Relaxed structures from a DFT study of these cases:
- a 2-atom Pt cluster on Cu(111)
- a single Pt adatom on Cu(111)
- a 3-atom Pt cluster on Cu(111)
- a 4-atom Pt cluster on Cu(111)
- a 5-atom Pt cluster on Cu(111)
- a 6-atom Pt cluster on Cu(111)

They can include metastable forms and reference structures, such as a clean host or a free molecule. Learned potentials proposed many of the starting structures, and made any amorphous part.

A slab (Cu64Pt3), relaxed in r2SCAN+rVV10 with the first 32 atoms held:
67
Lattice="10.0709 0 0 5.0354 8.7217 0 0 0 24.7" pbc="T T F"
Cu 1.259 0.727 2
Cu 3.777 0.727 2
Cu 6.294 0.727 2
Cu 8.812 0.727 2
Cu 2.518 2.907 2
Cu 5.035 2.907 2
Cu 7.553 2.907 2
Cu 10.071 2.907 2
Cu 3.777 5.088 2
Cu 6.294 5.088 2
Cu 8.812 5.088 2
Cu 11.33 5.088 2
Cu 5.035 7.268 2
Cu 7.553 7.268 2
Cu 10.071 7.268 2
Cu 12.589 7.268 2
Cu 2.518 1.454 4.056
Cu 5.035 1.454 4.056
Cu 7.553 1.454 4.056
Cu 10.071 1.454 4.056
Cu 3.777 3.634 4.056
Cu 6.294 3.634 4.056
Cu 8.812 3.634 4.056
Cu 11.33 3.634 4.056
Cu 5.035 5.814 4.056
Cu 7.553 5.814 4.056
Cu 10.071 5.814 4.056
Cu 12.589 5.814 4.056
Cu 6.294 7.995 4.056
Cu 8.812 7.995 4.056
Cu 11.33 7.995 4.056
Cu 13.848 7.995 4.056
Cu 5.025 0.005 6.103
Cu 7.554 0 6.084
Cu 1.26 2.179 6.085
Cu 3.78 2.178 6.092
Cu 6.29 2.184 6.096
Cu 8.815 2.178 6.102
Cu 5.033 4.365 6.109
Cu 7.537 4.369 6.117
Cu 10.073 4.358 6.102
Cu 12.588 4.365 6.072
Cu 3.778 6.54 6.097
Cu 6.289 6.539 6.109
Cu 8.805 6.541 6.096
Cu 11.329 6.539 6.084
Cu 7.556 8.718 6.092
Cu 15.102 8.719 6.072
Cu 1.185 0.73 8.075
Cu 6.314 0.715 8.117
Cu 8.789 0.724 8.136
Cu 5.109 2.89 8.142
Cu 7.574 2.907 8.134
Cu 10.062 2.911 8.149
Cu 2.478 2.968 8.075
Cu 3.749 5.136 8.141
Cu 8.822 5.068 8.134
Cu 11.32 5.108 8.136
Cu 7.603 7.21 8.141
Cu 4.98 7.267 8.142
Cu 10.09 7.254 8.117
Cu 12.567 7.279 8.117
Cu 3.825 0.697 8.157
Cu 6.278 5.095 8.216
Pt 2.465 1.485 10.048
Pt 3.851 3.636 10.078
Pt 6.333 7.929 10.078

A slab (Cu64Pt3, net moment 1.1 μB), relaxed in r2SCAN+rVV10 with the first 32 atoms held:
67
Lattice="10.0709 0 0 5.0354 8.7217 0 0 0 24.7" pbc="T T F"
Cu 1.259 0.727 2
Cu 3.777 0.727 2
Cu 6.294 0.727 2
Cu 8.812 0.727 2
Cu 2.518 2.907 2
Cu 5.035 2.907 2
Cu 7.553 2.907 2
Cu 10.071 2.907 2
Cu 3.777 5.088 2
Cu 6.294 5.088 2
Cu 8.812 5.088 2
Cu 11.33 5.088 2
Cu 5.035 7.268 2
Cu 7.553 7.268 2
Cu 10.071 7.268 2
Cu 12.589 7.268 2
Cu 2.518 1.454 4.056
Cu 5.035 1.454 4.056
Cu 7.553 1.454 4.056
Cu 10.071 1.454 4.056
Cu 3.777 3.634 4.056
Cu 6.294 3.634 4.056
Cu 8.812 3.634 4.056
Cu 11.33 3.634 4.056
Cu 5.035 5.814 4.056
Cu 7.553 5.814 4.056
Cu 10.071 5.814 4.056
Cu 12.589 5.814 4.056
Cu 6.294 7.995 4.056
Cu 8.812 7.995 4.056
Cu 11.33 7.995 4.056
Cu 13.848 7.995 4.056
Cu 2.517 0.005 6.087
Cu 7.553 0 6.087
Cu 1.265 2.184 6.095
Cu 3.775 2.173 6.088
Cu 6.298 2.187 6.106
Cu 8.801 2.184 6.112
Cu 5.011 4.346 6.061
Cu 7.572 4.351 6.06
Cu 10.077 4.357 6.085
Cu 12.584 4.363 6.09
Cu 3.784 6.539 6.108
Cu 8.805 6.538 6.106
Cu 11.325 6.542 6.103
Cu 6.295 6.564 6.059
Cu 5.032 8.713 6.109
Cu 10.07 8.717 6.103
Cu 6.274 5.081 7.937
Cu 1.251 0.741 8.121
Cu 3.77 0.724 8.121
Cu 6.295 0.709 8.124
Cu 8.805 0.726 8.134
Cu 5.015 2.844 8.144
Cu 10.08 2.894 8.121
Cu 8.867 5.057 8.135
Cu 11.329 5.084 8.121
Cu 7.552 7.325 8.141
Cu 12.575 7.277 8.123
Cu 2.522 2.909 8.161
Cu 7.544 2.919 8.196
Cu 3.719 5.1 8.154
Cu 5.037 7.263 8.187
Cu 10.052 7.256 8.171
Pt 5.163 4.414 10.03
Pt 7.433 5.732 10.006
Pt 6.325 5.071 12.115

A slab (Cu64Pt3, net moment 1.1 μB), relaxed in r2SCAN+rVV10 with the first 32 atoms held:
67
Lattice="10.0709 0 0 5.0354 8.7217 0 0 0 24.7" pbc="T T F"
Cu 1.259 0.727 2
Cu 3.777 0.727 2
Cu 6.294 0.727 2
Cu 8.812 0.727 2
Cu 2.518 2.907 2
Cu 5.035 2.907 2
Cu 7.553 2.907 2
Cu 10.071 2.907 2
Cu 3.777 5.088 2
Cu 6.294 5.088 2
Cu 8.812 5.088 2
Cu 11.33 5.088 2
Cu 5.035 7.268 2
Cu 7.553 7.268 2
Cu 10.071 7.268 2
Cu 12.589 7.268 2
Cu 2.518 1.454 4.056
Cu 5.035 1.454 4.056
Cu 7.553 1.454 4.056
Cu 10.071 1.454 4.056
Cu 3.777 3.634 4.056
Cu 6.294 3.634 4.056
Cu 8.812 3.634 4.056
Cu 11.33 3.634 4.056
Cu 5.035 5.814 4.056
Cu 7.553 5.814 4.056
Cu 10.071 5.814 4.056
Cu 12.589 5.814 4.056
Cu 6.294 7.995 4.056
Cu 8.812 7.995 4.056
Cu 11.33 7.995 4.056
Cu 13.848 7.995 4.056
Cu 2.525 0.003 6.087
Cu 5.05 0 6.11
Cu 7.56 0.032 6.062
Cu 1.268 2.187 6.104
Cu 3.779 2.187 6.102
Cu 6.296 2.183 6.095
Cu 8.825 2.192 6.085
Cu 5.047 4.359 6.086
Cu 7.558 4.357 6.095
Cu 10.073 4.364 6.09
Cu 12.594 4.372 6.107
Cu 3.8 6.532 6.063
Cu 11.316 6.532 6.059
Cu 6.29 6.552 6.112
Cu 8.823 6.553 6.11
Cu 5.038 8.717 6.105
Cu 12.585 7.294 7.939
Cu 1.28 0.735 8.124
Cu 3.766 0.735 8.123
Cu 8.869 0.782 8.134
Cu 5.043 2.909 8.121
Cu 10.076 2.918 8.122
Cu 3.833 5.055 8.137
Cu 6.311 5.088 8.121
Cu 8.798 5.087 8.121
Cu 11.287 5.063 8.146
Cu 7.551 7.275 8.134
Cu 6.263 0.765 8.167
Cu 2.523 2.929 8.17
Cu 7.558 2.903 8.161
Cu 5.022 7.272 8.197
Cu 10.075 7.266 8.179
Pt 12.614 5.97 10.009
Pt 12.651 8.591 10.033
Pt 12.643 7.259 12.12

A slab (Cu64Pt3), relaxed in RPBE with the first 32 atoms held:
67
Lattice="10.3891 0 0 5.1946 8.9972 0 0 0 25.4805" pbc="T T F"
Cu 1.299 0.75 2.063
Cu 3.896 0.75 2.063
Cu 6.493 0.75 2.063
Cu 9.091 0.75 2.063
Cu 2.598 2.999 2.063
Cu 5.194 2.999 2.063
Cu 7.792 2.999 2.063
Cu 10.389 2.999 2.063
Cu 3.896 5.249 2.063
Cu 6.493 5.249 2.063
Cu 9.091 5.249 2.063
Cu 11.688 5.249 2.063
Cu 5.194 7.498 2.063
Cu 7.792 7.498 2.063
Cu 10.389 7.498 2.063
Cu 12.987 7.498 2.063
Cu 2.598 1.5 4.184
Cu 5.194 1.5 4.184
Cu 7.792 1.5 4.184
Cu 10.389 1.5 4.184
Cu 3.896 3.749 4.184
Cu 6.493 3.749 4.184
Cu 9.091 3.749 4.184
Cu 11.688 3.749 4.184
Cu 5.194 5.998 4.184
Cu 7.792 5.998 4.184
Cu 10.389 5.998 4.184
Cu 12.987 5.998 4.184
Cu 6.493 8.248 4.184
Cu 9.091 8.248 4.184
Cu 11.688 8.248 4.184
Cu 14.286 8.248 4.184
Cu 3.864 2.239 6.233
Cu 9.117 2.236 6.241
Cu 5.199 0.025 6.298
Cu 7.759 0.029 6.33
Cu 6.485 2.249 6.253
Cu 11.68 2.254 6.324
Cu 2.604 4.481 6.309
Cu 5.206 4.522 6.27
Cu 7.791 4.509 6.266
Cu 10.393 4.489 6.287
Cu 6.491 6.711 6.314
Cu 11.687 6.743 6.283
Cu 9.096 6.76 6.269
Cu 14.271 6.753 6.284
Cu 5.191 8.984 6.282
Cu 7.781 8.986 6.267
Cu 7.863 2.919 8.226
Cu 5.081 3.037 8.215
Cu 9.13 5.344 8.337
Cu 1.278 0.724 8.39
Cu 3.839 0.667 8.355
Cu 9.108 0.708 8.385
Cu 3.888 5.284 8.391
Cu 11.698 5.26 8.397
Cu 5.199 7.465 8.385
Cu 7.761 7.473 8.362
Cu 10.418 7.527 8.36
Cu 12.975 7.519 8.389
Cu 2.557 3.002 8.472
Cu 10.392 2.993 8.475
Cu 6.437 0.825 8.588
Cu 6.542 5.163 8.589
Pt 6.458 3.027 10.292
Pt 8.878 3.933 10.333
Pt 4.044 2.105 10.354

A slab (Cu64Pt3), relaxed in PBEsol with the first 32 atoms held:
67
Lattice="10.08 0 0 5.04 8.7295 0 0 0 24.7222" pbc="T T F"
Cu 1.26 0.728 2.002
Cu 3.78 0.728 2.002
Cu 6.3 0.728 2.002
Cu 8.82 0.728 2.002
Cu 2.52 2.91 2.002
Cu 5.04 2.91 2.002
Cu 7.56 2.91 2.002
Cu 10.08 2.91 2.002
Cu 3.78 5.093 2.002
Cu 6.3 5.093 2.002
Cu 8.82 5.093 2.002
Cu 11.34 5.093 2.002
Cu 5.04 7.275 2.002
Cu 7.56 7.275 2.002
Cu 10.08 7.275 2.002
Cu 12.6 7.275 2.002
Cu 2.52 1.455 4.06
Cu 5.04 1.455 4.06
Cu 7.56 1.455 4.06
Cu 10.08 1.455 4.06
Cu 3.78 3.637 4.06
Cu 6.3 3.637 4.06
Cu 8.82 3.637 4.06
Cu 11.34 3.637 4.06
Cu 5.04 5.819 4.06
Cu 7.56 5.819 4.06
Cu 10.08 5.819 4.06
Cu 12.6 5.819 4.06
Cu 6.3 8.002 4.06
Cu 8.82 8.002 4.06
Cu 11.34 8.002 4.06
Cu 13.861 8.002 4.06
Cu 5.049 0.018 6.112
Cu 7.534 0.027 6.15
Cu 1.259 2.182 6.131
Cu 3.75 2.172 6.053
Cu 6.292 2.179 6.068
Cu 8.85 2.168 6.056
Cu 2.523 4.35 6.127
Cu 5.049 4.39 6.088
Cu 7.558 4.38 6.083
Cu 10.082 4.356 6.104
Cu 6.295 6.516 6.133
Cu 11.338 6.543 6.103
Cu 8.825 6.561 6.091
Cu 13.845 6.552 6.105
Cu 5.035 8.719 6.109
Cu 7.545 8.715 6.083
Cu 7.627 2.844 7.975
Cu 4.941 2.945 7.977
Cu 3.727 0.64 8.093
Cu 8.85 5.181 8.103
Cu 5.039 7.246 8.145
Cu 7.527 7.25 8.128
Cu 10.104 7.3 8.126
Cu 12.588 7.296 8.147
Cu 1.245 0.704 8.159
Cu 8.832 0.699 8.159
Cu 2.488 2.914 8.22
Cu 10.108 2.889 8.196
Cu 3.769 5.121 8.154
Cu 11.34 5.105 8.158
Cu 6.248 0.797 8.333
Cu 6.334 5.017 8.323
Pt 6.291 2.927 10.013
Pt 8.684 3.758 10.037
Pt 3.929 2.015 10.058

A slab (Cu64Pt3, net moment 0.9 μB), relaxed in RPBE with the first 32 atoms held:
67
Lattice="10.3891 0 0 5.1946 8.9972 0 0 0 25.4805" pbc="T T F"
Cu 1.299 0.75 2.063
Cu 3.896 0.75 2.063
Cu 6.493 0.75 2.063
Cu 9.091 0.75 2.063
Cu 2.598 2.999 2.063
Cu 5.194 2.999 2.063
Cu 7.792 2.999 2.063
Cu 10.389 2.999 2.063
Cu 3.896 5.249 2.063
Cu 6.493 5.249 2.063
Cu 9.091 5.249 2.063
Cu 11.688 5.249 2.063
Cu 5.194 7.498 2.063
Cu 7.792 7.498 2.063
Cu 10.389 7.498 2.063
Cu 12.987 7.498 2.063
Cu 2.598 1.5 4.184
Cu 5.194 1.5 4.184
Cu 7.792 1.5 4.184
Cu 10.389 1.5 4.184
Cu 3.896 3.749 4.184
Cu 6.493 3.749 4.184
Cu 9.091 3.749 4.184
Cu 11.688 3.749 4.184
Cu 5.194 5.998 4.184
Cu 7.792 5.998 4.184
Cu 10.389 5.998 4.184
Cu 12.987 5.998 4.184
Cu 6.493 8.248 4.184
Cu 9.091 8.248 4.184
Cu 11.688 8.248 4.184
Cu 14.286 8.248 4.184
Cu 5.169 4.484 6.247
Cu 7.811 4.489 6.246
Cu 6.495 6.771 6.245
Cu 2.596 0.003 6.276
Cu 7.792 0 6.272
Cu 3.896 2.243 6.276
Cu 1.306 2.254 6.279
Cu 6.494 2.258 6.295
Cu 9.078 2.253 6.296
Cu 10.392 4.496 6.274
Cu 12.983 4.502 6.278
Cu 3.904 6.742 6.296
Cu 9.082 6.744 6.294
Cu 11.682 6.749 6.288
Cu 5.191 8.987 6.294
Cu 10.387 8.992 6.288
Cu 6.472 5.242 8.178
Cu 3.89 0.747 8.366
Cu 6.494 0.732 8.367
Cu 9.083 0.748 8.378
Cu 1.291 0.764 8.365
Cu 5.172 2.94 8.408
Cu 2.599 2.999 8.409
Cu 7.784 3.01 8.44
Cu 10.398 2.986 8.365
Cu 9.142 5.223 8.397
Cu 11.687 5.245 8.366
Cu 3.84 5.256 8.417
Cu 5.197 7.493 8.432
Cu 10.372 7.487 8.417
Cu 12.972 7.506 8.367
Cu 7.794 7.551 8.403
Pt 5.348 4.569 10.322
Pt 7.644 5.899 10.297
Pt 6.52 5.241 12.451

A slab (Cu64Pt3, net moment 0.4 μB), relaxed in PBEsol with the first 32 atoms held:
67
Lattice="10.08 0 0 5.04 8.7295 0 0 0 24.7222" pbc="T T F"
Cu 1.26 0.728 2.002
Cu 3.78 0.728 2.002
Cu 6.3 0.728 2.002
Cu 8.82 0.728 2.002
Cu 2.52 2.91 2.002
Cu 5.04 2.91 2.002
Cu 7.56 2.91 2.002
Cu 10.08 2.91 2.002
Cu 3.78 5.093 2.002
Cu 6.3 5.093 2.002
Cu 8.82 5.093 2.002
Cu 11.34 5.093 2.002
Cu 5.04 7.275 2.002
Cu 7.56 7.275 2.002
Cu 10.08 7.275 2.002
Cu 12.6 7.275 2.002
Cu 2.52 1.455 4.06
Cu 5.04 1.455 4.06
Cu 7.56 1.455 4.06
Cu 10.08 1.455 4.06
Cu 3.78 3.637 4.06
Cu 6.3 3.637 4.06
Cu 8.82 3.637 4.06
Cu 11.34 3.637 4.06
Cu 5.04 5.819 4.06
Cu 7.56 5.819 4.06
Cu 10.08 5.819 4.06
Cu 12.6 5.819 4.06
Cu 6.3 8.002 4.06
Cu 8.82 8.002 4.06
Cu 11.34 8.002 4.06
Cu 13.861 8.002 4.06
Cu 2.519 0.006 6.093
Cu 7.56 0 6.092
Cu 1.267 2.186 6.1
Cu 3.778 2.175 6.095
Cu 6.302 2.19 6.112
Cu 8.809 2.186 6.116
Cu 5.013 4.349 6.063
Cu 7.582 4.354 6.063
Cu 10.086 4.361 6.091
Cu 12.595 4.367 6.096
Cu 3.787 6.544 6.113
Cu 8.813 6.544 6.112
Cu 11.335 6.548 6.108
Cu 6.302 6.572 6.062
Cu 5.036 8.72 6.114
Cu 10.078 8.724 6.108
Cu 6.279 5.085 7.93
Cu 1.252 0.741 8.126
Cu 3.775 0.725 8.129
Cu 6.302 0.711 8.128
Cu 8.813 0.726 8.137
Cu 10.088 2.896 8.126
Cu 8.875 5.064 8.145
Cu 11.339 5.088 8.129
Cu 12.587 7.284 8.127
Cu 5.019 2.849 8.156
Cu 2.524 2.912 8.17
Cu 7.55 2.925 8.202
Cu 3.723 5.103 8.164
Cu 5.045 7.266 8.193
Cu 7.562 7.332 8.151
Cu 10.062 7.264 8.18
Pt 5.182 4.428 10.027
Pt 7.427 5.729 10.001
Pt 6.33 5.081 12.117

A slab (Cu64Pt4, net moment 1 μB), relaxed in r2SCAN+rVV10 with the first 32 atoms held:
68
Lattice="10.0709 0 0 5.0354 8.7217 0 0 0 24.7" pbc="T T F"
Cu 1.259 0.727 2
Cu 3.777 0.727 2
Cu 6.294 0.727 2
Cu 8.812 0.727 2
Cu 2.518 2.907 2
Cu 5.035 2.907 2
Cu 7.553 2.907 2
Cu 10.071 2.907 2
Cu 3.777 5.088 2
Cu 6.294 5.088 2
Cu 8.812 5.088 2
Cu 11.33 5.088 2
Cu 5.035 7.268 2
Cu 7.553 7.268 2
Cu 10.071 7.268 2
Cu 12.589 7.268 2
Cu 2.518 1.454 4.056
Cu 5.035 1.454 4.056
Cu 7.553 1.454 4.056
Cu 10.071 1.454 4.056
Cu 3.777 3.634 4.056
Cu 6.294 3.634 4.056
Cu 8.812 3.634 4.056
Cu 11.33 3.634 4.056
Cu 5.035 5.814 4.056
Cu 7.553 5.814 4.056
Cu 10.071 5.814 4.056
Cu 12.589 5.814 4.056
Cu 6.294 7.995 4.056
Cu 8.812 7.995 4.056
Cu 11.33 7.995 4.056
Cu 13.848 7.995 4.056
Cu 2.52 0.011 6.085
Cu 7.555 0.002 6.106
Cu 10.067 0.005 6.097
Cu 1.264 2.18 6.084
Cu 3.778 2.176 6.072
Cu 6.29 2.178 6.09
Cu 8.809 2.18 6.086
Cu 2.522 4.362 6.1
Cu 5.034 4.366 6.088
Cu 7.556 4.358 6.081
Cu 10.085 4.358 6.094
Cu 3.781 6.536 6.113
Cu 6.294 6.549 6.079
Cu 8.815 6.538 6.089
Cu 11.324 6.528 6.132
Cu 10.068 8.717 6.113
Cu 1.252 0.723 8.134
Cu 6.288 0.697 8.148
Cu 5.014 2.849 8.091
Cu 7.55 2.83 8.104
Cu 2.492 2.862 8.114
Cu 10.108 2.865 8.121
Cu 8.894 5.103 8.088
Cu 6.266 5.156 8.075
Cu 5.035 7.304 8.149
Cu 7.552 7.342 8.102
Cu 12.581 7.283 8.142
Cu 3.771 0.725 8.158
Cu 8.819 0.72 8.164
Cu 3.759 5.147 8.164
Cu 11.363 5.065 8.211
Cu 10.063 7.271 8.184
Pt 3.704 3.632 10.093
Pt 8.855 3.6 10.121
Pt 6.242 3.701 10.108
Pt 7.635 5.905 10.09

A slab (Cu64Pt4, net moment 1 μB), relaxed in r2SCAN+rVV10 with the first 32 atoms held:
68
Lattice="10.0709 0 0 5.0354 8.7217 0 0 0 24.7" pbc="T T F"
Cu 1.259 0.727 2
Cu 3.777 0.727 2
Cu 6.294 0.727 2
Cu 8.812 0.727 2
Cu 2.518 2.907 2
Cu 5.035 2.907 2
Cu 7.553 2.907 2
Cu 10.071 2.907 2
Cu 3.777 5.088 2
Cu 6.294 5.088 2
Cu 8.812 5.088 2
Cu 11.33 5.088 2
Cu 5.035 7.268 2
Cu 7.553 7.268 2
Cu 10.071 7.268 2
Cu 12.589 7.268 2
Cu 2.518 1.454 4.056
Cu 5.035 1.454 4.056
Cu 7.553 1.454 4.056
Cu 10.071 1.454 4.056
Cu 3.777 3.634 4.056
Cu 6.294 3.634 4.056
Cu 8.812 3.634 4.056
Cu 11.33 3.634 4.056
Cu 5.035 5.814 4.056
Cu 7.553 5.814 4.056
Cu 10.071 5.814 4.056
Cu 12.589 5.814 4.056
Cu 6.294 7.995 4.056
Cu 8.812 7.995 4.056
Cu 11.33 7.995 4.056
Cu 13.848 7.995 4.056
Cu 0.001 0 6.097
Cu 3.768 2.176 6.077
Cu 6.294 2.189 6.058
Cu 8.8 2.178 6.11
Cu 11.324 2.178 6.101
Cu 7.54 4.341 6.138
Cu 5.028 4.371 6.078
Cu 10.072 4.357 6.109
Cu 12.584 4.359 6.096
Cu 6.288 6.535 6.111
Cu 8.806 6.535 6.117
Cu 11.337 6.549 6.12
Cu 13.838 6.551 6.108
Cu 7.544 8.712 6.086
Cu 10.053 8.704 6.051
Cu 12.608 8.708 6.05
Cu 6.3 0.685 7.951
Cu 3.787 0.644 8.076
Cu 1.239 0.7 8.144
Cu 8.859 0.729 8.136
Cu 2.46 2.945 8.122
Cu 5.09 2.95 8.051
Cu 3.775 5.146 8.124
Cu 8.801 5.071 8.15
Cu 7.556 2.862 8.239
Cu 10.057 2.91 8.151
Cu 6.29 5.096 8.177
Cu 11.321 5.098 8.154
Cu 10.071 7.237 8.169
Cu 5.04 7.269 8.166
Cu 7.54 7.251 8.168
Cu 12.595 7.266 8.221
Pt 7.45 0.242 10.085
Pt 2.586 1.404 10.12
Pt 5.212 1.43 10.059
Pt 3.857 3.674 10.109

A slab (Cu64Pt4, net moment 1.7 μB), relaxed in r2SCAN+rVV10 with the first 32 atoms held:
68
Lattice="10.0709 0 0 5.0354 8.7217 0 0 0 24.7" pbc="T T F"
Cu 1.259 0.727 2
Cu 3.777 0.727 2
Cu 6.294 0.727 2
Cu 8.812 0.727 2
Cu 2.518 2.907 2
Cu 5.035 2.907 2
Cu 7.553 2.907 2
Cu 10.071 2.907 2
Cu 3.777 5.088 2
Cu 6.294 5.088 2
Cu 8.812 5.088 2
Cu 11.33 5.088 2
Cu 5.035 7.268 2
Cu 7.553 7.268 2
Cu 10.071 7.268 2
Cu 12.589 7.268 2
Cu 2.518 1.454 4.056
Cu 5.035 1.454 4.056
Cu 7.553 1.454 4.056
Cu 10.071 1.454 4.056
Cu 3.777 3.634 4.056
Cu 6.294 3.634 4.056
Cu 8.812 3.634 4.056
Cu 11.33 3.634 4.056
Cu 5.035 5.814 4.056
Cu 7.553 5.814 4.056
Cu 10.071 5.814 4.056
Cu 12.589 5.814 4.056
Cu 6.294 7.995 4.056
Cu 8.812 7.995 4.056
Cu 11.33 7.995 4.056
Cu 13.848 7.995 4.056
Cu 5.037 0.001 6.066
Cu 1.266 2.176 6.072
Cu 3.787 2.18 6.078
Cu 6.288 2.182 6.082
Cu 8.807 2.177 6.077
Cu 2.52 4.362 6.101
Cu 5.034 4.372 6.138
Cu 7.549 4.362 6.101
Cu 10.07 4.369 6.071
Cu 3.786 6.534 6.137
Cu 6.285 6.535 6.135
Cu 8.808 6.549 6.079
Cu 11.335 6.55 6.078
Cu 5.035 8.717 6.101
Cu 7.558 8.714 6.079
Cu 12.587 8.715 6.082
Cu 10.079 2.913 8.043
Cu 1.323 0.678 8.104
Cu 3.803 0.711 8.102
Cu 6.272 0.714 8.103
Cu 8.752 0.682 8.113
Cu 2.591 2.866 8.101
Cu 5.036 2.898 8.149
Cu 7.484 2.876 8.113
Cu 8.802 5.168 8.102
Cu 11.331 5.172 8.1
Cu 7.559 7.272 8.147
Cu 10.07 7.299 8.102
Cu 12.581 7.273 8.148
Cu 3.746 5.07 8.243
Cu 6.313 5.075 8.231
Cu 5.034 7.288 8.23
Pt 11.474 3.72 10.05
Pt 10.085 1.336 10.056
Pt 8.713 3.709 10.055
Pt 10.101 2.929 12.039

A slab (Cu64Pt4, net moment 0.2 μB), relaxed in RPBE with the first 32 atoms held:
68
Lattice="10.3891 0 0 5.1946 8.9972 0 0 0 25.4805" pbc="T T F"
Cu 1.299 0.75 2.063
Cu 3.896 0.75 2.063
Cu 6.493 0.75 2.063
Cu 9.091 0.75 2.063
Cu 2.598 2.999 2.063
Cu 5.194 2.999 2.063
Cu 7.792 2.999 2.063
Cu 10.389 2.999 2.063
Cu 3.896 5.249 2.063
Cu 6.493 5.249 2.063
Cu 9.091 5.249 2.063
Cu 11.688 5.249 2.063
Cu 5.194 7.498 2.063
Cu 7.792 7.498 2.063
Cu 10.389 7.498 2.063
Cu 12.987 7.498 2.063
Cu 2.598 1.5 4.184
Cu 5.194 1.5 4.184
Cu 7.792 1.5 4.184
Cu 10.389 1.5 4.184
Cu 3.896 3.749 4.184
Cu 6.493 3.749 4.184
Cu 9.091 3.749 4.184
Cu 11.688 3.749 4.184
Cu 5.194 5.998 4.184
Cu 7.792 5.998 4.184
Cu 10.389 5.998 4.184
Cu 12.987 5.998 4.184
Cu 6.493 8.248 4.184
Cu 9.091 8.248 4.184
Cu 11.688 8.248 4.184
Cu 14.286 8.248 4.184
Cu 6.496 2.261 6.244
Cu 10.375 8.984 6.236
Cu 13.011 8.986 6.236
Cu 0.005 0.008 6.293
Cu 3.891 2.249 6.267
Cu 9.083 2.244 6.299
Cu 1.303 2.251 6.293
Cu 2.599 4.496 6.289
Cu 5.191 4.51 6.266
Cu 7.784 4.48 6.321
Cu 10.395 4.497 6.292
Cu 6.493 6.744 6.294
Cu 9.091 6.746 6.301
Cu 11.703 6.761 6.306
Cu 14.278 6.757 6.3
Cu 7.787 8.992 6.275
Cu 6.504 0.711 8.189
Cu 3.912 0.663 8.328
Cu 5.258 3.046 8.302
Cu 1.286 0.729 8.409
Cu 9.136 0.753 8.41
Cu 2.539 3.042 8.394
Cu 10.376 3.006 8.39
Cu 9.083 5.235 8.39
Cu 3.897 5.306 8.388
Cu 6.493 5.262 8.422
Cu 11.681 5.263 8.393
Cu 5.205 7.501 8.403
Cu 7.782 7.481 8.412
Cu 10.395 7.466 8.413
Cu 7.801 2.958 8.482
Cu 12.997 7.5 8.48
Pt 5.382 1.471 10.329
Pt 7.645 0.239 10.378
Pt 2.698 1.449 10.407
Pt 4 3.766 10.395

A slab (Cu64Pt4), relaxed in PBEsol with the first 32 atoms held:
68
Lattice="10.08 0 0 5.04 8.7295 0 0 0 24.7222" pbc="T T F"
Cu 1.26 0.728 2.002
Cu 3.78 0.728 2.002
Cu 6.3 0.728 2.002
Cu 8.82 0.728 2.002
Cu 2.52 2.91 2.002
Cu 5.04 2.91 2.002
Cu 7.56 2.91 2.002
Cu 10.08 2.91 2.002
Cu 3.78 5.093 2.002
Cu 6.3 5.093 2.002
Cu 8.82 5.093 2.002
Cu 11.34 5.093 2.002
Cu 5.04 7.275 2.002
Cu 7.56 7.275 2.002
Cu 10.08 7.275 2.002
Cu 12.6 7.275 2.002
Cu 2.52 1.455 4.06
Cu 5.04 1.455 4.06
Cu 7.56 1.455 4.06
Cu 10.08 1.455 4.06
Cu 3.78 3.637 4.06
Cu 6.3 3.637 4.06
Cu 8.82 3.637 4.06
Cu 11.34 3.637 4.06
Cu 5.04 5.819 4.06
Cu 7.56 5.819 4.06
Cu 10.08 5.819 4.06
Cu 12.6 5.819 4.06
Cu 6.3 8.002 4.06
Cu 8.82 8.002 4.06
Cu 11.34 8.002 4.06
Cu 13.861 8.002 4.06
Cu 0.004 0.002 6.104
Cu 3.774 2.18 6.083
Cu 6.304 2.193 6.061
Cu 8.812 2.182 6.117
Cu 11.338 2.182 6.107
Cu 7.551 4.347 6.143
Cu 5.037 4.378 6.083
Cu 10.085 4.363 6.115
Cu 12.599 4.365 6.102
Cu 6.298 6.542 6.117
Cu 8.818 6.543 6.124
Cu 11.35 6.556 6.126
Cu 13.854 6.559 6.112
Cu 7.553 8.721 6.091
Cu 10.065 8.712 6.054
Cu 12.624 8.717 6.055
Cu 6.309 0.688 7.951
Cu 3.795 0.645 8.079
Cu 8.869 0.731 8.148
Cu 2.465 2.949 8.131
Cu 5.099 2.954 8.054
Cu 3.781 5.153 8.13
Cu 1.242 0.702 8.151
Cu 7.565 2.864 8.247
Cu 10.069 2.914 8.159
Cu 6.298 5.102 8.187
Cu 8.812 5.077 8.152
Cu 11.335 5.104 8.161
Cu 10.086 7.247 8.179
Cu 5.048 7.278 8.171
Cu 7.55 7.26 8.177
Cu 12.61 7.273 8.228
Pt 5.219 1.431 10.046
Pt 7.442 0.239 10.08
Pt 2.594 1.402 10.109
Pt 3.871 3.677 10.096
